Relaxed structures: Pnma Mg2SiO4(101) on P63/mmc MoTe2(0001)

1 cell of Mg2SiO4(101) on 6 of MoTe2(0001), with [010] along [1-100]; the film is strained by +3.4% and −4.8% in the plane and +0.7% along its normal. The learned potential PET-MAD placed the film on the substrate, for up to three pairs of terminations. DFT then relaxed up to 6 Å on each side of the interface, with the rest of the substrate held and the rest of the film rigid, and the same atoms of each slab alone.

The interface (40 Mg, 24 Mo, 80 O, 20 Si and 48 Te atoms), relaxed in r2SCAN+rVV10:
212
Lattice="0 6.1415 0 -10.6375 0 0 0 0 61.44" pbc="T T F"
Te -8.87 1.024 6.501
Te -5.324 1.024 6.501
Te -1.778 1.024 6.501
Te -7.097 4.094 6.501
Te -3.551 4.094 6.501
Te -0.005 4.094 6.501
Mo -7.099 2.048 8.291
Mo -3.553 2.048 8.291
Mo -0.007 2.048 8.291
Mo -8.871 5.119 8.291
Mo -5.326 5.119 8.291
Mo -1.78 5.119 8.291
Te -8.87 1.024 10.085
Te -5.325 1.024 10.085
Te -1.779 1.024 10.085
Te -7.098 4.094 10.085
Te -3.552 4.094 10.085
Te -0.006 4.094 10.085
Te -7.092 2.047 13.562
Te -3.546 2.047 13.562
Te 0 2.047 13.562
Te -8.865 5.118 13.562
Te -5.319 5.118 13.562
Te -1.773 5.118 13.562
Mo -8.865 1.024 15.358
Mo -5.319 1.024 15.358
Mo -1.773 1.024 15.358
Mo -7.092 4.094 15.358
Mo -3.546 4.094 15.358
Mo 0 4.094 15.358
Te -7.092 2.047 17.153
Te -3.546 2.047 17.153
Te 0 2.047 17.153
Te -8.865 5.118 17.153
Te -5.319 5.118 17.153
Te -1.773 5.118 17.153
Te -8.865 1.024 20.682
Te -5.319 1.024 20.682
Te -1.773 1.024 20.682
Te -7.092 4.094 20.682
Te -3.546 4.094 20.682
Te 0 4.094 20.682
Mo -7.092 2.047 22.477
Mo -3.546 2.047 22.477
Mo 0 2.047 22.477
Mo -8.865 5.118 22.477
Mo -5.319 5.118 22.477
Mo -1.773 5.118 22.477
Te -8.865 1.024 24.273
Te -5.319 1.024 24.273
Te -1.773 1.024 24.273
Te -7.092 4.094 24.273
Te -3.546 4.094 24.273
Te 0 4.094 24.273
Te -3.54 2.032 27.749
Te -8.859 5.125 27.75
Te -10.631 2.037 27.773
Te -7.086 2.042 27.756
Te -5.32 5.108 27.785
Te -1.774 5.12 27.77
Mo -10.618 4.098 29.537
Mo -8.84 1.02 29.565
Mo -5.31 1.044 29.559
Mo -1.786 1.036 29.571
Mo -3.535 4.048 29.555
Mo -7.12 4.074 29.554
Te -5.32 5.096 31.31
Te -1.766 5.105 31.312
Te -10.616 2.049 31.354
Te -7.086 2.042 31.375
Te -3.552 2.034 31.39
Te -8.87 5.125 31.356
Mg -0.743 3.791 33.944
Mg -5.926 4.105 34.044
O -7.933 1.023 34.102
O -7.838 3.773 34.144
O -1.932 2.399 34.254
O -1.636 5.412 34.629
Si -7.497 2.321 34.946
Mg -8.664 5.548 34.948
O -5.857 2.471 35.043
O -5.347 5.495 35.179
Mg -3.403 5.519 35.385
O -10.242 4.211 35.479
O -10.19 0.65 35.649
Si -2.463 2.403 35.753
Si -0.535 5.557 35.849
O -3.391 3.703 36.141
O -3.366 1.119 36.193
O -8.06 2.396 36.509
O -7.701 5.482 36.624
Si -6.061 5.514 36.631
Mg -10.095 2.383 36.696
Mg -4.946 2.427 36.853
O -1.395 2.441 37.018
O -1.238 5.488 37.321
O -5.765 0.687 37.548
O -5.748 4.199 37.557
Mg -7.763 0.898 37.987
Mg -2.406 0.919 38.04
Mg -7.735 3.929 37.978
Mg -2.417 3.942 38.021
O -9.744 1.123 38.506
O -9.729 3.73 38.477
O -3.655 2.432 38.637
O -3.454 5.496 38.949
Mg -10.601 5.494 39.118
Mg -5.384 5.501 39.299
Si -9.405 2.431 39.429
O -7.76 2.419 39.414
O -7.434 5.498 39.398
O -1.536 0.678 39.905
O -1.524 4.177 39.906
Si -4.36 2.434 40.083
Si -2.433 5.497 40.244
O -5.257 1.112 40.423
O -5.27 3.754 40.42
O -9.997 2.438 40.933
O -9.671 5.513 40.912
Si -8.026 5.5 40.897
Mg -1.409 2.431 41.062
Mg -6.817 2.425 41.192
O -3.337 2.431 41.38
O -3.111 5.504 41.709
O -7.699 0.664 41.831
O -7.685 4.195 41.828
Mg -9.673 0.894 42.324
Mg -4.353 0.895 42.324
Mg -9.672 3.966 42.325
Mg -4.355 3.966 42.323
O -1.009 1.125 42.818
O -1.022 3.737 42.821
O -5.597 2.426 42.94
O -5.371 5.502 43.268
Mg -1.891 5.505 43.457
Mg -7.298 5.501 43.586
O -9.675 2.419 43.736
O -9.348 5.494 43.715
Si -0.682 2.431 43.751
O -3.451 0.678 44.226
O -3.439 4.177 44.227
Si -6.274 2.434 44.404
Si -4.348 5.497 44.566
O -7.172 1.112 44.745
O -7.185 3.754 44.742
Si -9.941 5.5 45.219
O -0.948 5.513 45.234
O -1.275 2.438 45.255
Mg -3.324 2.431 45.384
Mg -8.732 2.425 45.513
O -5.251 2.431 45.701
O -5.026 5.504 46.03
O -9.6 4.195 46.149
O -9.614 0.664 46.152
Mg -6.267 0.895 46.646
Mg -0.951 0.894 46.645
Mg -6.27 3.966 46.645
Mg -0.95 3.966 46.646
O -2.924 1.125 47.139
O -2.937 3.737 47.142
O -7.512 2.426 47.261
O -7.286 5.502 47.589
Mg -3.806 5.505 47.778
Mg -9.213 5.501 47.908
O -0.625 5.494 48.036
Si -2.597 2.431 48.072
O -0.952 2.419 48.057
O -5.366 0.678 48.547
O -5.354 4.177 48.549
Si -8.189 2.434 48.726
Si -6.263 5.497 48.887
O -9.086 1.112 49.066
O -9.1 3.754 49.063
Si -1.218 5.5 49.54
O -3.189 2.438 49.576
O -2.863 5.513 49.555
Mg -5.239 2.431 49.705
Mg -0.018 2.42 49.856
O -7.166 2.44 50.014
O -6.964 5.502 50.33
O -0.883 0.659 50.48
O -0.886 4.186 50.452
Mg -8.209 3.993 50.935
Mg -8.191 0.874 50.953
Mg -2.882 0.865 51.004
Mg -2.863 3.982 50.995
O -4.889 1.148 51.412
O -4.864 3.773 51.43
O -9.363 2.422 51.639
O -9.222 5.513 51.939
Mg -5.672 5.513 52.138
O -2.936 2.413 52.345
Si -4.573 2.458 52.346
Mg -0.525 5.456 52.251
O -2.555 5.48 52.447
O -7.236 0.631 52.833
O -7.259 4.185 52.785
Si -10.084 2.488 53.099
Si -8.165 5.468 53.218
O -0.423 3.727 53.287
O -0.391 1.147 53.424
Mg -7.237 2.444 53.612
O -5.288 2.443 53.804
O -4.742 5.594 53.926
Mg -1.947 2.485 54.011
Si -3.101 5.391 54.027
O -9.016 2.313 54.348
O -8.727 5.451 54.7
O -2.715 0.7 54.831
O -2.708 4.067 54.812
Mg -9.922 0.687 54.945
Mg -4.585 1.088 54.891

The strained slab of Pnma Mg2SiO4(101) alone (40 Mg, 80 O and 20 Si atoms), relaxed in r2SCAN+rVV10:
140
Lattice="0 6.1415 0 -10.6375 0 0 0 0 34.56" pbc="T T F"
Mg -0.697 3.734 6.814
O -7.909 0.988 6.933
O -7.9 3.759 6.93
Mg -6.031 4.14 6.875
O -1.905 2.367 7.05
O -1.611 5.365 7.393
Si -7.516 2.306 7.733
O -5.875 2.512 7.837
Mg -8.67 5.554 7.758
O -5.333 5.497 7.964
Mg -3.381 5.5 8.163
O -10.23 4.206 8.327
O -10.202 0.649 8.459
Si -2.457 2.383 8.541
Si -0.539 5.55 8.646
O -3.384 3.687 8.923
O -3.362 1.1 8.977
O -8.062 2.392 9.311
O -7.686 5.473 9.422
Si -6.047 5.519 9.424
Mg -10.092 2.372 9.518
Mg -4.948 2.432 9.63
O -1.398 2.429 9.815
O -1.26 5.484 10.106
O -5.757 0.692 10.336
O -5.729 4.207 10.351
Mg -7.757 0.895 10.778
Mg -2.415 0.911 10.834
Mg -7.727 3.92 10.765
Mg -2.421 3.932 10.812
O -9.742 1.114 11.302
O -9.727 3.725 11.275
O -3.657 2.426 11.429
O -3.454 5.489 11.745
Mg -10.601 5.487 11.915
Mg -5.382 5.494 12.095
Si -9.402 2.425 12.224
O -7.758 2.412 12.209
O -7.43 5.492 12.192
O -1.534 0.671 12.699
O -1.521 4.17 12.7
Si -4.357 2.428 12.877
Si -2.43 5.49 13.038
O -5.254 1.105 13.218
O -5.267 3.747 13.215
O -9.995 2.431 13.728
O -9.668 5.506 13.707
Si -8.023 5.493 13.691
Mg -1.407 2.424 13.857
Mg -6.815 2.418 13.986
O -3.334 2.424 14.174
O -3.108 5.497 14.503
O -7.697 0.657 14.625
O -7.683 4.188 14.622
Mg -9.671 0.888 15.118
Mg -4.35 0.888 15.119
Mg -9.67 3.959 15.119
Mg -4.353 3.959 15.118
O -1.006 1.118 15.612
O -1.019 3.73 15.615
O -5.594 2.419 15.734
O -5.368 5.495 16.062
Mg -1.889 5.498 16.251
Mg -7.296 5.495 16.381
O -9.672 2.412 16.53
Si -0.679 2.425 16.545
O -9.345 5.487 16.509
O -3.448 0.671 17.02
O -3.436 4.17 17.022
Si -6.272 2.428 17.199
Si -4.345 5.49 17.36
O -7.169 1.105 17.539
O -7.182 3.747 17.536
O -1.272 2.431 18.049
Si -9.938 5.493 18.013
O -0.945 5.506 18.028
Mg -3.321 2.424 18.178
Mg -8.729 2.418 18.307
O -5.249 2.424 18.496
O -5.023 5.497 18.825
O -9.611 0.657 18.946
O -9.597 4.188 18.943
Mg -6.265 0.888 19.44
Mg -0.948 0.888 19.439
Mg -6.267 3.959 19.439
Mg -0.947 3.959 19.44
O -2.921 1.118 19.933
O -2.934 3.73 19.937
O -7.509 2.419 20.055
O -7.283 5.495 20.384
Mg -3.804 5.498 20.573
Mg -9.21 5.495 20.702
O -0.622 5.487 20.831
Si -2.594 2.425 20.867
O -0.95 2.412 20.852
O -5.363 0.671 21.342
O -5.351 4.17 21.343
Si -8.186 2.428 21.52
Si -6.26 5.49 21.681
O -9.084 1.105 21.861
O -9.097 3.747 21.858
O -2.86 5.506 22.349
Si -1.215 5.493 22.334
O -3.187 2.431 22.37
Mg -5.236 2.424 22.5
Mg -0.015 2.413 22.651
O -7.164 2.433 22.808
O -6.962 5.495 23.124
O -0.884 4.179 23.246
O -0.881 0.652 23.274
Mg -8.188 0.867 23.747
Mg -8.207 3.986 23.729
Mg -2.879 0.858 23.798
Mg -2.86 3.975 23.789
O -4.886 1.141 24.206
O -4.862 3.766 24.224
O -9.36 2.416 24.433
O -9.219 5.506 24.733
Mg -5.669 5.507 24.932
Mg -0.522 5.449 25.045
O -2.933 2.406 25.139
Si -4.57 2.451 25.14
O -2.552 5.473 25.241
O -7.234 0.625 25.627
O -7.256 4.178 25.579
Si -10.082 2.481 25.893
Si -8.162 5.462 26.012
O -0.42 3.72 26.081
O -0.388 1.14 26.218
Mg -7.234 2.437 26.406
O -5.285 2.436 26.598
O -4.739 5.588 26.72
Mg -1.944 2.478 26.805
Si -3.098 5.384 26.821
O -9.013 2.306 27.142
O -8.725 5.444 27.494
O -2.713 0.693 27.625
O -2.705 4.061 27.606
Mg -9.919 0.68 27.739
Mg -4.582 1.081 27.685
